Relaxed structures from a DFT study of the reaction O-Zr(NEtMe)3* + H2O → O-Zr(NEtMe)2(OH)* + HNEtMe (co-reactant's ligand exchange; following O-H* + Zr(NEtMe)4 → O-Zr(NEtMe)3* + HNEtMe; the grafted Zr is bonded to one O and one OH of the surface) on amorphous InGaZnO4 with 6.9 OH per nm²

They can include metastable forms and reference structures, such as a clean host or a free molecule. Learned potentials proposed many of the starting structures, and made any amorphous part.

A slab (C6Ga12H30In12N2O56Zn12Zr), relaxed in r2SCAN+rVV10 with the first 49 atoms held:
131
Lattice="10.829 0 0 0.3179 10.7511 0 0 0 30" pbc="T T F"
H 6.159 1.301 6.038
H 9.985 6.903 6
O 6.706 1.677 6.732
H 1.832 8.44 6.737
O 10.09 6.826 6.95
O 8.868 9.608 7.05
H 6.772 5.285 7.134
O 2.513 8.651 7.381
H 3.297 10.146 7.561
Zn 3.717 7.121 7.902
Zn 6.086 3.032 8.03
O 6.423 4.947 7.963
O 2.601 5.678 8.016
In 7.698 0.346 8.124
Zn 0.766 6.134 8.088
Ga 9.493 8.29 8.071
O 3.888 10.652 8.162
O 5.386 7.717 8.442
O 4.489 2.702 9.114
O 0.259 7.92 9.051
O 1.716 3.176 9.243
Zn 1.709 9.127 9.236
Ga 4.83 9.322 9.173
O 7.258 2.042 9.269
In 2.622 1.39 9.402
H 9.552 5.044 9.396
O 10.501 5.272 9.447
O 8.415 7.617 9.45
O 6.345 10.305 9.376
In 3.377 4.463 9.578
In 6.727 6.307 9.645
O 9.246 10.39 9.787
O 0.994 0.127 9.881
O 3.435 8.628 10.243
In 5.629 1.426 10.6
O 8.09 4.944 10.619
O 4.987 5.459 10.582
Ga 10.218 0.599 10.681
O 9.913 2.411 10.734
Zn 8.079 2.971 10.749
In 10.23 7.105 10.838
In 7.68 9.351 10.783
In 0.573 3.853 10.89
O 3.678 0.929 11.12
O 2.184 5.177 11.183
Zn 4.381 7.154 11.381
O 6.286 7.765 11.385
O 6.467 2.804 11.964
Zn 2.419 8.978 11.968
O 0.572 8.504 11.894
O 6.641 0.121 11.95
O 1.55 2.374 12.184
O 10.404 5.539 12.22
Zn 5.689 4.584 12.265
Ga 8.672 4.987 12.429
O 8.784 8.304 12.353
O 10.017 0.352 12.526
Ga 2.911 1.235 12.883
O 3.275 7.329 12.881
Ga 10.224 9.328 13.058
O 8.916 3.315 13.204
O 7.152 5.701 13.18
Ga 7.16 7.554 13.158
In 2.289 5.431 13.261
O 2.976 10.118 13.395
In 10.753 2.196 13.502
In 6.535 1.3 13.577
O 4.267 4.642 13.641
O 4.442 1.7 13.886
O 5.945 8.711 13.988
Zn 4.069 8.586 14.141
O 0.947 4.121 14.532
O 1.614 1.384 14.6
Ga 4.76 3.294 14.79
O 10.655 9.612 14.808
O 1.454 6.654 14.859
Zn 1.706 10.271 14.907
O 7.415 0.097 15.033
O 6.613 2.962 15.009
Ga 8.409 3.394 15.007
O 8.091 7.761 14.998
H 4.955 5.713 15.083
H 2.182 7.035 15.394
Ga 7.009 9.241 15.409
O 9.709 2.131 15.467
O 9.132 4.977 15.565
Zn 9.197 0.316 15.738
Ga 0.216 5.473 15.71
O 5.213 5.66 16.023
O 3.668 8.014 15.98
In 1.532 2.714 16.172
O 3.638 3.278 16.283
Ga 8.494 6.558 16.3
H 3.034 8.642 16.437
Zn 10.83 8.663 16.61
H 3.738 4.162 16.667
O 1.77 9.542 16.738
O 10.268 6.885 16.779
O 6.29 8.907 17.032
O 1.034 4.546 17.171
Zr 5.242 7.28 17.239
H 6.82 4.341 17.253
H 1.751 10.382 17.266
O 9.709 10.091 17.417
O 1.239 1.335 17.671
N 7.337 6.298 17.849
H 8.867 9.874 17.828
H 0.311 1.3 17.927
H 0.576 4.588 18.015
C 7.244 4.849 18.119
H 8.226 4.411 18.348
H 4.035 5.017 18.621
H 3.864 9.796 18.584
H 7.995 8.063 18.743
H 6.586 4.654 18.971
H 9.058 6.69 19.039
C 8.005 6.997 18.985
N 4.19 7.09 18.982
C 3.698 5.774 19.338
H 2.6 5.74 19.359
H 5.346 9.534 19.511
C 4.255 9.49 19.557
C 3.772 8.102 19.933
H 2.672 8.1 20.001
H 4.064 5.461 20.328
C 7.349 6.786 20.342
H 6.281 7.003 20.303
H 3.915 10.223 20.289
H 7.482 5.767 20.709
H 4.138 7.839 20.941
H 7.812 7.457 21.068

A slab (C6Ga12H30In12N2O56Zn12Zr), relaxed in r2SCAN+rVV10 with the first 49 atoms held:
131
Lattice="10.829 0 0 0.3179 10.7511 0 0 0 30" pbc="T T F"
H 6.159 1.301 6.038
H 9.985 6.903 6
O 6.706 1.677 6.732
H 1.832 8.44 6.737
O 10.09 6.826 6.95
O 8.868 9.608 7.05
H 6.772 5.285 7.134
O 2.513 8.651 7.381
H 3.297 10.146 7.561
Zn 3.717 7.121 7.902
Zn 6.086 3.032 8.03
O 6.423 4.947 7.963
O 2.601 5.678 8.016
In 7.698 0.346 8.124
Zn 0.766 6.134 8.088
Ga 9.493 8.29 8.071
O 3.888 10.652 8.162
O 5.386 7.717 8.442
O 4.489 2.702 9.114
O 0.259 7.92 9.051
O 1.716 3.176 9.243
Zn 1.709 9.127 9.236
Ga 4.83 9.322 9.173
O 7.258 2.042 9.269
In 2.622 1.39 9.402
H 9.552 5.044 9.396
O 10.501 5.272 9.447
O 8.415 7.617 9.45
O 6.345 10.305 9.376
In 3.377 4.463 9.578
In 6.727 6.307 9.645
O 9.246 10.39 9.787
O 0.994 0.127 9.881
O 3.435 8.628 10.243
In 5.629 1.426 10.6
O 8.09 4.944 10.619
O 4.987 5.459 10.582
Ga 10.218 0.599 10.681
O 9.913 2.411 10.734
Zn 8.079 2.971 10.749
In 10.23 7.105 10.838
In 7.68 9.351 10.783
In 0.573 3.853 10.89
O 3.678 0.929 11.12
O 2.184 5.177 11.183
Zn 4.381 7.154 11.381
O 6.286 7.765 11.385
O 6.467 2.804 11.964
Zn 2.419 8.978 11.968
O 0.565 8.502 11.878
O 6.594 0.075 11.979
O 1.524 2.357 12.12
O 10.404 5.547 12.212
Zn 5.667 4.554 12.258
Ga 8.683 4.984 12.434
O 9.966 0.338 12.521
O 8.766 8.322 12.453
Ga 2.88 1.192 12.862
O 3.307 7.315 12.914
Ga 7.112 7.564 13.066
Ga 10.293 9.334 13.093
O 8.928 3.323 13.194
O 7.183 5.728 13.228
In 2.272 5.449 13.28
O 3.025 10.118 13.312
In 10.753 2.167 13.473
In 6.516 1.212 13.63
O 4.297 4.641 13.659
O 4.436 1.655 13.876
O 5.974 8.462 14.167
Zn 4.048 8.626 14.187
O 1.647 1.364 14.467
O 1.02 4.087 14.542
Ga 4.751 3.237 14.756
O 1.237 6.672 14.77
O 10.77 9.635 14.843
O 6.616 2.906 14.973
Ga 8.413 3.352 15.001
H 6.551 5.583 15.051
O 7.287 0.003 15.193
H 4.245 5.818 15.174
Zn 1.831 10.347 15.215
H 1.87 7.196 15.298
O 9.676 2.041 15.397
O 9.192 4.876 15.613
O 8.364 7.96 15.613
Ga 6.928 9.114 15.626
Zn 9.135 0.262 15.749
Ga 0.235 5.373 15.77
O 2.916 8.837 15.785
O 6.633 5.672 16.016
In 1.638 2.615 16.101
O 3.955 6.045 16.076
O 3.673 3.353 16.272
Zn 10.277 8.413 16.277
H 3.613 4.332 16.434
Ga 8.44 6.329 16.543
H 3.441 9.056 16.565
O 1.456 0.753 17.047
O 10.323 6.668 16.962
O 5.759 8.699 16.984
O 0.99 4.289 17.202
Zr 5.398 6.823 17.325
O 10.031 10.081 17.373
H 0.641 0.54 17.523
H 0.468 4.3 18.008
H 9.433 10.017 18.122
H 7.289 4.323 18.24
N 7.517 6.42 18.285
H 1.855 7.586 18.291
H 8.043 8.405 18.56
H 4.579 4.426 18.795
C 7.602 5.105 18.939
N 4.263 6.491 18.989
H 2.905 4.858 19.105
C 8.071 7.481 19.148
H 8.63 4.883 19.259
C 3.941 5.128 19.348
H 9.128 7.262 19.357
C 2.011 7.499 19.369
H 3.917 8.487 19.445
H 1.525 6.578 19.695
C 3.502 7.504 19.701
H 6.955 5.046 19.819
H 1.505 8.334 19.859
H 6.266 7.934 20.264
H 4.105 4.937 20.42
C 7.317 7.708 20.45
H 3.641 7.385 20.789
H 7.76 8.549 20.987
H 7.364 6.839 21.107
